Relaxed point defects in AlPd5Ni4Ti2 (P4/mmm)

Each is one defect in a periodic cell, named by the atoms that it adds and removes. Nearby atoms may have rearranged, and its site needn't be the most stable one. Unless it was free, the lattice is the bulk crystal's, which may come from another functional.

One Ti vacancy (Al8Ni32Pd40Ti15, net moment 4 μB), relaxed in r2SCAN:
95
Lattice="7.546 7.546 0 -7.546 7.546 0 0 0 11.1032" pbc="T T T"
Al 0 3.764 0.026
Pd -1.889 5.657 0.005
Pd 1.889 5.657 0.005
Al -3.782 7.546 0.026
Al 3.782 7.546 0.026
Pd -1.889 9.435 0.005
Pd 1.889 9.435 0.005
Al 0 11.328 0.026
Ni 0 1.898 1.765
Ni -1.892 3.765 1.782
Ni 1.892 3.765 1.782
Ni -3.781 5.654 1.782
Ni 0 5.666 1.778
Ni 3.781 5.654 1.782
Ni -5.648 7.546 1.765
Ni -1.88 7.546 1.778
Ni 1.88 7.546 1.778
Ni 5.648 7.546 1.765
Ni -3.781 9.438 1.782
Ni 0 9.426 1.778
Ni 3.781 9.438 1.782
Ni -1.892 11.327 1.782
Ni 1.892 11.327 1.782
Ni 0 13.194 1.765
Pd -1.85 1.85 3.534
Pd 1.85 1.85 3.534
Ti -3.773 3.773 3.498
Ti 0 3.758 3.499
Ti 3.773 3.773 3.498
Pd -5.696 5.696 3.534
Pd -1.886 5.66 3.532
Pd 1.886 5.66 3.532
Pd 5.696 5.696 3.534
Ti -3.788 7.546 3.499
Ti 0 7.546 3.493
Ti 3.788 7.546 3.499
Pd -1.886 9.432 3.532
Pd 1.886 9.432 3.532
Ti 0 11.334 3.499
Pd -1.888 3.771 5.545
Pd 1.888 3.771 5.545
Pd -3.775 5.658 5.545
Pd 0 5.66 5.549
Pd 3.775 5.658 5.545
Pd -1.886 7.546 5.549
Pd 1.886 7.546 5.549
Pd -3.775 9.434 5.545
Pd 0 9.432 5.549
Pd 3.775 9.434 5.545
Pd -1.888 11.321 5.545
Pd 1.888 11.321 5.545
Pd 0 1.883 5.571
Pd -5.663 7.546 5.571
Pd 5.663 7.546 5.571
Pd 0 13.209 5.571
Ti 0 0 7.591
Pd -1.893 1.893 7.577
Pd 1.893 1.893 7.577
Ti -3.773 3.773 7.618
Ti 0 3.753 7.566
Ti 3.773 3.773 7.618
Pd -5.653 5.653 7.577
Pd -1.885 5.661 7.566
Pd 1.885 5.661 7.566
Pd 5.653 5.653 7.577
Ti -3.793 7.546 7.566
Ti 0 7.546 7.623
Ti 3.793 7.546 7.566
Pd -1.885 9.431 7.566
Pd 1.885 9.431 7.566
Ti 0 11.339 7.566
Ni 0 1.893 9.325
Ni -1.879 3.778 9.327
Ni 1.879 3.778 9.327
Ni -3.768 5.667 9.327
Ni 0 5.651 9.33
Ni 3.768 5.667 9.327
Ni -5.653 7.546 9.325
Ni -1.895 7.546 9.33
Ni 1.895 7.546 9.33
Ni 5.653 7.546 9.325
Ni -3.768 9.425 9.327
Ni 0 9.441 9.33
Ni 3.768 9.425 9.327
Ni -1.879 11.314 9.327
Ni 1.879 11.314 9.327
Ni 0 13.199 9.325
Al 0 0 11.096
Pd -1.881 1.881 11.1
Pd 1.881 1.881 11.1
Al -3.773 3.773 11.1
Al 3.773 3.773 11.1
Pd -5.665 5.665 11.1
Pd 5.665 5.665 11.1
Al 0 7.546 11.095
